Relaxed structures: I4/mmm Sr4P2O(101) on Fm-3m SrSe(100)

3 cells of Sr4P2O(101) on 6 of SrSe(100), with [1-1-1] along [011]; the film is strained by +2.3% and −4.3% in the plane and +0.4% along its normal. The learned potential PET-MAD placed the film on the substrate, for up to three pairs of terminations. DFT then relaxed up to 6 Å on each side of the interface, with the rest of the substrate held and the rest of the film rigid, and the same atoms of each slab alone.

The interface (15 O, 30 P, 36 Se and 96 Sr atoms), relaxed in r2SCAN+rVV10:
177
Lattice="-8.8405 0 0 -4.4203 -13.2608 0 0 0 53.76" pbc="T T F"
Se -8.84 -13.257 6.856
Se -4.42 -13.257 6.856
Sr -11.049 -11.047 6.937
Sr -6.629 -11.047 6.937
Se -8.84 -8.836 6.856
Se -4.42 -8.836 6.856
Sr -6.629 -6.627 6.937
Sr -2.209 -6.627 6.937
Se -8.84 -4.416 6.856
Se -4.42 -4.416 6.856
Sr -6.629 -2.206 6.937
Sr -2.209 -2.206 6.937
Sr -13.256 -13.256 9.975
Sr -8.835 -13.256 9.975
Se -11.05 -11.047 10
Se -6.63 -11.047 10
Sr -8.835 -8.836 9.975
Sr -4.415 -8.836 9.975
Se -6.63 -6.627 10
Se -2.21 -6.627 10
Sr -8.835 -4.415 9.975
Sr -4.415 -4.415 9.975
Se -6.63 -2.207 10
Se -2.21 -2.207 10
Sr -11.051 -11.051 13.111
Sr -6.63 -11.051 13.111
Se -8.841 -8.841 13.111
Se -4.42 -8.841 13.111
Sr -6.63 -6.63 13.111
Sr -2.21 -6.63 13.111
Se -8.841 -4.42 13.111
Se -4.42 -4.42 13.111
Sr -6.63 -2.21 13.111
Sr -2.21 -2.21 13.111
Se -4.42 0 13.111
Se 0 0 13.111
Se -11.051 -11.051 16.236
Se -6.63 -11.051 16.236
Sr -8.841 -8.841 16.236
Sr -4.42 -8.841 16.236
Se -6.63 -6.63 16.236
Se -2.21 -6.63 16.236
Sr -8.841 -4.42 16.236
Sr -4.42 -4.42 16.236
Se -6.63 -2.21 16.236
Se -2.21 -2.21 16.236
Sr -4.42 0 16.236
Sr 0 0 16.236
Sr -11.024 -11.067 19.333
Se -4.441 -8.864 19.31
Sr -11.044 -6.623 19.337
Se -4.456 -4.422 19.285
Sr -2.17 -2.22 19.335
Se -4.408 -0.028 19.307
Se -13.255 -13.252 19.43
Sr -6.649 -11.07 19.366
Se -8.841 -8.827 19.414
Sr -6.669 -6.647 19.391
Se -8.83 -4.433 19.435
Sr -6.668 -2.208 19.354
Sr -4.39 -9.022 22.265
Sr -4.504 -4.441 22.256
Sr -4.387 -0.026 22.31
Se -10.921 -11.07 22.4
Se -2.431 -6.577 22.385
Se -2.262 -2.208 22.411
Se -6.533 -2.236 22.514
Se -6.673 -11.075 22.556
Sr -9.028 -8.692 22.683
Se -6.568 -6.703 22.724
Sr -8.899 -4.386 22.727
Sr -8.646 -0.04 22.747
Sr -4.034 -7.131 25.214
Sr -2.738 -2.783 25.339
Sr -6.035 -11.515 25.5
Sr -9.791 -11.14 25.603
P -10.218 -8.225 25.658
Sr -6.466 -2.177 25.731
P -12.258 -12.703 25.772
Sr -7.632 -6.575 25.814
P -8.957 -3.837 25.765
P -4.675 -4.696 26.734
P -5.97 -8.958 26.846
P -3.42 -0.3 26.793
Sr -10.631 -5.68 27.77
Sr -0.463 -1.244 27.81
Sr -3.365 -9.978 27.874
Sr -8.707 -8.736 28.198
Sr -10.432 -13.054 28.315
O -9.863 -10.79 28.252
O -8.223 -6.417 28.314
Sr -7.348 -4.24 28.328
O -6.853 -1.966 28.283
Sr -4.136 -2.682 29.188
Sr -7.105 -11.6 29.337
Sr -5.574 -7.082 29.255
P -2.743 -7.811 30.15
P -1.293 -3.403 30.123
P -4.261 -12.256 30.162
Sr -10.295 -10.667 30.674
Sr -8.821 -6.247 30.674
Sr -7.348 -1.826 30.674
P -7.549 -9.048 31.299
P -6.075 -4.628 31.299
P -4.602 -0.208 31.299
Sr -4.724 -9.756 32.171
Sr -3.251 -5.336 32.171
Sr -1.777 -0.916 32.171
Sr -11.705 -12.694 32.979
O -10.969 -10.483 32.979
Sr -10.232 -8.273 32.979
O -9.496 -6.062 32.979
Sr -8.758 -3.853 32.979
O -8.023 -1.642 32.979
Sr -8.372 -11.206 33.787
Sr -6.898 -6.786 33.787
Sr -5.425 -2.365 33.787
P -5.545 -11.916 34.66
P -4.072 -7.496 34.66
P -2.599 -3.076 34.66
Sr -11.639 -10.3 35.286
Sr -10.166 -5.88 35.286
Sr -8.692 -1.46 35.286
P -10.366 -13.102 35.912
P -8.893 -8.682 35.912
P -7.419 -4.262 35.912
Sr -6.069 -9.39 36.783
Sr -4.595 -4.969 36.783
Sr -3.122 -0.549 36.783
Sr -4.209 -12.327 37.591
O -3.473 -10.116 37.592
Sr -2.735 -7.907 37.591
O -2 -5.696 37.592
Sr -1.262 -3.486 37.591
O -0.526 -1.276 37.592
Sr -9.716 -10.839 38.399
Sr -8.242 -6.419 38.399
Sr -6.769 -1.999 38.399
P -6.89 -11.55 39.273
P -5.416 -7.13 39.273
P -3.943 -2.709 39.273
Sr -4.143 -9.934 39.898
Sr -2.669 -5.513 39.898
Sr -1.196 -1.093 39.898
P -11.71 -12.735 40.524
P -10.237 -8.315 40.524
P -8.764 -3.895 40.524
Sr -7.413 -9.023 41.395
Sr -5.939 -4.603 41.395
Sr -4.466 -0.182 41.395
Sr -5.594 -11.947 42.191
O -4.921 -9.719 42.179
Sr -4.121 -7.527 42.191
O -3.447 -5.299 42.179
Sr -2.647 -3.107 42.191
O -1.974 -0.878 42.179
Sr -11.063 -10.445 42.926
Sr -9.59 -6.024 42.926
Sr -8.117 -1.604 42.926
P -8.223 -11.179 43.883
P -6.75 -6.758 43.883
P -5.277 -2.338 43.883
Sr -5.308 -9.616 44.597
Sr -3.835 -5.196 44.597
Sr -2.361 -0.776 44.597
P -4.175 -12.432 44.945
P -2.701 -8.011 44.945
P -1.228 -3.591 44.945
Sr -10.056 -13.044 45.589
Sr -8.583 -8.624 45.589
Sr -7.109 -4.203 45.589
O -6.545 -9.26 46.708
O -5.071 -4.84 46.708
O -3.598 -0.419 46.708
Sr -6.618 -11.675 46.907
Sr -5.144 -7.255 46.907
Sr -3.671 -2.834 46.907

The strained slab of I4/mmm Sr4P2O(101) alone (15 O, 30 P and 60 Sr atoms), relaxed in r2SCAN+rVV10:
105
Lattice="-8.8405 0 0 -4.4203 -13.2608 0 0 0 35.84" pbc="T T F"
Sr -5.757 -11.863 7.086
Sr -4.282 -7.444 7.084
Sr -2.809 -3.026 7.084
Sr -9.423 -10.988 7.694
Sr -7.949 -6.563 7.692
Sr -6.469 -2.144 7.697
P -11.969 -12.585 7.759
P -10.493 -8.165 7.755
P -9.018 -3.74 7.754
P -6.258 -9.28 8.539
P -4.785 -4.864 8.54
P -3.316 -0.442 8.537
Sr -3.424 -10.097 9.689
Sr -1.948 -5.681 9.69
Sr -0.481 -1.26 9.687
Sr -10.351 -13.083 10.233
O -9.643 -10.86 10.171
Sr -8.865 -8.666 10.227
O -8.179 -6.437 10.168
Sr -7.4 -4.244 10.23
O -6.686 -2.022 10.173
Sr -4.173 -2.719 11.05
Sr -7.118 -11.562 11.055
Sr -5.639 -7.136 11.054
P -4.246 -12.265 12.011
P -2.773 -7.845 12.013
P -1.299 -3.423 12.011
Sr -10.295 -10.68 12.551
Sr -8.821 -6.26 12.551
Sr -7.348 -1.839 12.551
P -7.549 -9.061 13.177
P -6.075 -4.641 13.177
P -4.602 -0.221 13.177
Sr -4.724 -9.769 14.048
Sr -3.251 -5.349 14.048
Sr -1.777 -0.929 14.048
Sr -11.705 -12.707 14.856
O -10.969 -10.496 14.857
Sr -10.232 -8.286 14.856
O -9.496 -6.076 14.857
Sr -8.758 -3.866 14.856
O -8.023 -1.655 14.857
Sr -8.372 -11.219 15.665
Sr -6.898 -6.799 15.665
Sr -5.425 -2.379 15.665
P -5.545 -11.93 16.538
P -4.072 -7.509 16.538
P -2.599 -3.089 16.538
Sr -11.639 -10.313 17.163
Sr -10.166 -5.893 17.163
Sr -8.692 -1.473 17.163
P -10.366 -13.115 17.789
P -8.893 -8.695 17.789
P -7.419 -4.275 17.789
Sr -6.069 -9.403 18.661
Sr -4.595 -4.982 18.661
Sr -3.122 -0.562 18.661
Sr -4.209 -12.34 19.469
O -3.473 -10.129 19.469
Sr -2.735 -7.92 19.469
O -2 -5.709 19.469
Sr -1.262 -3.5 19.469
O -0.526 -1.289 19.469
Sr -9.716 -10.852 20.277
Sr -8.242 -6.432 20.277
Sr -6.769 -2.012 20.277
P -6.89 -11.563 21.15
P -5.416 -7.143 21.15
P -3.943 -2.722 21.15
Sr -4.143 -9.947 21.775
Sr -2.67 -5.526 21.775
Sr -1.196 -1.106 21.775
P -11.71 -12.748 22.401
P -10.237 -8.328 22.401
P -8.764 -3.908 22.401
Sr -7.413 -9.036 23.273
Sr -5.939 -4.616 23.273
Sr -4.466 -0.196 23.273
Sr -5.594 -11.96 24.068
O -4.921 -9.732 24.057
Sr -4.121 -7.54 24.068
O -3.447 -5.312 24.057
Sr -2.647 -3.12 24.068
O -1.974 -0.892 24.057
Sr -11.063 -10.458 24.804
Sr -9.59 -6.038 24.804
Sr -8.117 -1.617 24.804
P -8.223 -11.192 25.76
P -6.75 -6.771 25.76
P -5.277 -2.351 25.76
Sr -5.308 -9.629 26.475
Sr -3.835 -5.209 26.475
Sr -2.361 -0.789 26.475
P -4.175 -12.445 26.822
P -2.701 -8.024 26.822
P -1.228 -3.604 26.822
Sr -10.056 -13.057 27.466
Sr -8.583 -8.637 27.466
Sr -7.109 -4.216 27.466
O -6.545 -9.273 28.585
O -5.072 -4.853 28.585
O -3.598 -0.432 28.585
Sr -6.618 -11.688 28.784
Sr -5.144 -7.268 28.784
Sr -3.671 -2.847 28.784

The interface (15 O, 30 P, 36 Se and 96 Sr atoms), relaxed in r2SCAN+rVV10:
177
Lattice="-8.8405 0 0 -4.4203 -13.2608 0 0 0 53.76" pbc="T T F"
Se -8.84 -13.257 6.976
Se -4.42 -13.257 6.976
Se -8.84 -8.836 6.976
Se -4.42 -8.836 6.976
Se -8.84 -4.416 6.976
Se -4.42 -4.416 6.976
Sr -11.049 -11.047 7.058
Sr -6.629 -11.047 7.058
Sr -6.629 -6.627 7.058
Sr -2.209 -6.627 7.058
Sr -6.629 -2.206 7.058
Sr -2.209 -2.206 7.058
Sr -13.256 -13.256 10.095
Sr -8.835 -13.256 10.095
Se -11.05 -11.047 10.121
Se -6.63 -11.047 10.121
Sr -8.835 -8.836 10.095
Sr -4.415 -8.836 10.095
Se -6.63 -6.627 10.121
Se -2.21 -6.627 10.121
Sr -8.835 -4.415 10.095
Sr -4.415 -4.415 10.095
Se -6.63 -2.207 10.121
Se -2.21 -2.207 10.121
Sr -11.051 -11.051 13.231
Sr -6.63 -11.051 13.231
Se -8.841 -8.841 13.231
Se -4.42 -8.841 13.231
Sr -6.63 -6.63 13.231
Sr -2.21 -6.63 13.231
Se -8.841 -4.42 13.231
Se -4.42 -4.42 13.231
Sr -6.63 -2.21 13.231
Sr -2.21 -2.21 13.231
Se -4.42 0 13.231
Se 0 0 13.231
Se -11.051 -11.051 16.357
Se -6.63 -11.051 16.357
Sr -8.841 -8.841 16.357
Sr -4.42 -8.841 16.357
Se -6.63 -6.63 16.357
Se -2.21 -6.63 16.357
Sr -8.841 -4.42 16.357
Sr -4.42 -4.42 16.357
Se -6.63 -2.21 16.357
Se -2.21 -2.21 16.357
Sr -4.42 0 16.357
Sr 0 0 16.357
Sr -2.206 -6.615 19.394
Sr -2.202 -2.211 19.413
Se -8.843 -13.249 19.524
Sr -11.047 -11.053 19.533
Sr -6.58 -11.057 19.484
Se -8.822 -8.86 19.453
Se -4.397 -8.839 19.486
Sr -6.625 -6.619 19.517
Se -8.833 -4.411 19.482
Se -4.44 -4.406 19.487
Sr -6.641 -2.211 19.538
Se -8.811 -0.003 19.458
Se -11.025 -6.654 22.358
Se -2.282 -2.204 22.397
Sr -8.712 -8.851 22.461
Se -6.515 -11.02 22.588
Sr -4.531 -4.375 22.585
Sr -8.798 -0.066 22.6
Sr -8.766 -13.243 22.659
Sr -4.29 -8.729 22.695
Se -6.66 -6.604 22.675
Sr -8.982 -4.481 22.73
Se -10.943 -11.088 22.834
Se -6.648 -2.207 22.845
O -9.982 -4.541 25.047
O -3.438 -8.831 25.101
O -0.159 -0.129 25.052
Sr -4.684 -10.978 25.185
Sr -1.49 -2.153 25.244
Sr -2.724 -6.5 25.282
Sr -6.876 -0.827 26.109
Sr -10.085 -9.704 26.256
Sr -8.143 -5.224 26.423
P -5.237 -5.577 26.959
P -3.953 -1.337 27.027
P -7.095 -10.204 27.099
Sr -4.543 -8.477 27.269
Sr -5.749 -13.031 27.395
Sr -2.657 -4.138 27.439
P -11.797 -11.456 27.992
P -10.232 -7.052 28.034
P -8.728 -2.58 28.061
Sr -8.931 -12.143 28.96
Sr -5.893 -3.234 28.987
Sr -7.501 -7.838 29.139
Sr -5.485 -10.657 29.735
O -4.805 -8.424 29.72
Sr -4.052 -6.221 29.735
O -6.095 -12.908 29.778
O -3.112 -4.061 29.778
Sr -2.572 -1.79 29.803
Sr -11.042 -9.153 30.555
Sr -9.569 -4.733 30.555
Sr -8.096 -0.313 30.555
P -8.216 -9.864 31.428
P -6.743 -5.444 31.428
P -5.269 -1.023 31.428
Sr -6.943 -12.668 32.054
Sr -5.47 -8.248 32.054
Sr -3.996 -3.827 32.054
P -4.197 -11.05 32.68
P -2.723 -6.629 32.68
P -1.25 -2.209 32.68
Sr -10.213 -11.757 33.551
Sr -8.739 -7.337 33.551
Sr -7.266 -2.917 33.551
O -7.617 -12.484 34.36
Sr -6.879 -10.274 34.359
O -6.144 -8.064 34.36
Sr -5.406 -5.854 34.359
O -4.671 -3.643 34.36
Sr -3.933 -1.434 34.359
Sr -5.02 -13.207 35.168
Sr -3.546 -8.787 35.168
Sr -2.073 -4.367 35.168
P -9.561 -9.497 36.041
P -8.087 -5.077 36.041
P -6.614 -0.657 36.041
Sr -8.287 -12.301 36.666
Sr -6.814 -7.881 36.666
Sr -5.34 -3.461 36.666
P -5.541 -10.683 37.292
P -4.067 -6.263 37.292
P -2.594 -1.842 37.292
Sr -11.557 -11.391 38.164
Sr -10.083 -6.97 38.164
Sr -8.61 -2.55 38.164
O -8.962 -12.117 38.972
Sr -8.224 -9.908 38.972
O -7.488 -7.697 38.972
Sr -6.75 -5.488 38.972
O -6.015 -3.277 38.972
Sr -5.277 -1.067 38.972
Sr -6.364 -12.841 39.78
Sr -4.89 -8.42 39.78
Sr -3.417 -4 39.78
P -10.905 -9.131 40.653
P -9.431 -4.71 40.653
P -7.958 -0.29 40.653
Sr -9.631 -11.935 41.279
Sr -8.158 -7.514 41.279
Sr -6.685 -3.094 41.279
P -6.885 -10.316 41.904
P -5.412 -5.896 41.904
P -3.938 -1.476 41.904
Sr -3.969 -11.056 42.825
Sr -2.496 -6.636 42.825
Sr -1.022 -2.216 42.825
O -10.382 -11.725 43.65
Sr -9.576 -9.533 43.596
O -8.909 -7.304 43.65
Sr -8.103 -5.113 43.596
O -7.436 -2.884 43.65
Sr -6.629 -0.693 43.596
Sr -7.661 -12.499 44.173
Sr -6.187 -8.079 44.173
Sr -4.714 -3.659 44.173
P -3.377 -8.866 45.316
P -1.903 -4.446 45.316
P -0.43 -0.025 45.316
P -8.008 -10.028 46.102
P -6.535 -5.607 46.102
P -5.061 -1.187 46.102
Sr -10.573 -11.626 46.164
Sr -9.099 -7.206 46.164
Sr -7.626 -2.786 46.164
Sr -5.375 -10.701 46.803
Sr -3.902 -6.281 46.803
Sr -2.429 -1.861 46.803

The strained slab of I4/mmm Sr4P2O(101) alone (15 O, 30 P and 60 Sr atoms), relaxed in r2SCAN+rVV10:
105
Lattice="-8.8405 0 0 -4.4203 -13.2608 0 0 0 35.84" pbc="T T F"
Sr -4.429 -10.924 7.073
Sr -2.956 -6.504 7.073
Sr -1.482 -2.083 7.073
O -3.028 -8.919 7.203
O -1.555 -4.499 7.203
O -0.081 -0.079 7.203
Sr -9.846 -9.54 8.39
Sr -8.373 -5.12 8.39
Sr -6.899 -0.699 8.39
P -6.893 -10.163 8.995
P -5.419 -5.743 8.995
P -3.946 -1.322 8.995
Sr -5.773 -12.972 9.34
Sr -4.299 -8.552 9.34
Sr -2.826 -4.132 9.34
P -11.7 -11.403 10.056
P -10.227 -6.982 10.056
P -8.754 -2.562 10.056
Sr -8.85 -12.14 11.02
Sr -7.376 -7.72 11.02
Sr -5.903 -3.3 11.02
Sr -5.482 -10.64 11.745
Sr -4.008 -6.22 11.745
Sr -2.535 -1.8 11.745
O -6.161 -12.867 11.751
O -4.687 -8.447 11.751
O -3.214 -4.026 11.751
Sr -11.027 -9.141 12.548
Sr -9.553 -4.721 12.548
Sr -8.08 -0.301 12.548
P -8.201 -9.851 13.421
P -6.727 -5.431 13.421
P -5.254 -1.011 13.421
Sr -6.927 -12.655 14.047
Sr -5.454 -8.235 14.047
Sr -3.98 -3.815 14.047
P -4.181 -11.037 14.672
P -2.707 -6.617 14.672
P -1.234 -2.197 14.672
Sr -10.197 -11.745 15.544
Sr -8.724 -7.325 15.544
Sr -7.25 -2.904 15.544
O -7.602 -12.471 16.352
Sr -6.864 -10.262 16.352
O -6.128 -8.051 16.352
Sr -5.39 -5.842 16.352
O -4.655 -3.631 16.352
Sr -3.917 -1.421 16.352
Sr -5.004 -13.195 17.16
Sr -3.53 -8.774 17.16
Sr -2.057 -4.354 17.16
P -9.545 -9.485 18.033
P -8.072 -5.065 18.033
P -6.598 -0.644 18.033
Sr -8.271 -12.289 18.659
Sr -6.798 -7.869 18.659
Sr -5.325 -3.448 18.659
P -5.525 -10.671 19.285
P -4.052 -6.25 19.285
P -2.578 -1.83 19.285
Sr -11.541 -11.378 20.156
Sr -10.068 -6.958 20.156
Sr -8.594 -2.538 20.156
O -8.946 -12.105 20.965
Sr -8.208 -9.895 20.964
O -7.473 -7.685 20.965
Sr -6.735 -5.475 20.964
O -5.999 -3.264 20.965
Sr -5.261 -1.055 20.964
Sr -6.348 -12.828 21.773
Sr -4.875 -8.408 21.773
Sr -3.401 -3.988 21.773
P -10.889 -9.118 22.646
P -9.416 -4.698 22.646
P -7.942 -0.278 22.646
Sr -9.616 -11.922 23.271
Sr -8.142 -7.502 23.271
Sr -6.669 -3.082 23.271
P -6.869 -10.304 23.897
P -5.396 -5.884 23.897
P -3.922 -1.463 23.897
Sr -3.953 -11.044 24.818
Sr -2.48 -6.623 24.818
Sr -1.006 -2.203 24.818
O -10.367 -11.712 25.642
Sr -9.56 -9.521 25.588
O -8.893 -7.292 25.642
Sr -8.087 -5.101 25.588
O -7.42 -2.872 25.642
Sr -6.614 -0.68 25.588
Sr -7.645 -12.487 26.165
Sr -6.172 -8.067 26.165
Sr -4.698 -3.647 26.165
P -3.361 -8.854 27.309
P -1.888 -4.433 27.309
P -0.414 -0.013 27.309
P -7.993 -10.015 28.094
P -6.519 -5.595 28.094
P -5.046 -1.175 28.094
Sr -10.557 -11.614 28.157
Sr -9.084 -7.194 28.157
Sr -7.61 -2.773 28.157
Sr -5.36 -10.689 28.795
Sr -3.886 -6.269 28.795
Sr -2.413 -1.848 28.795
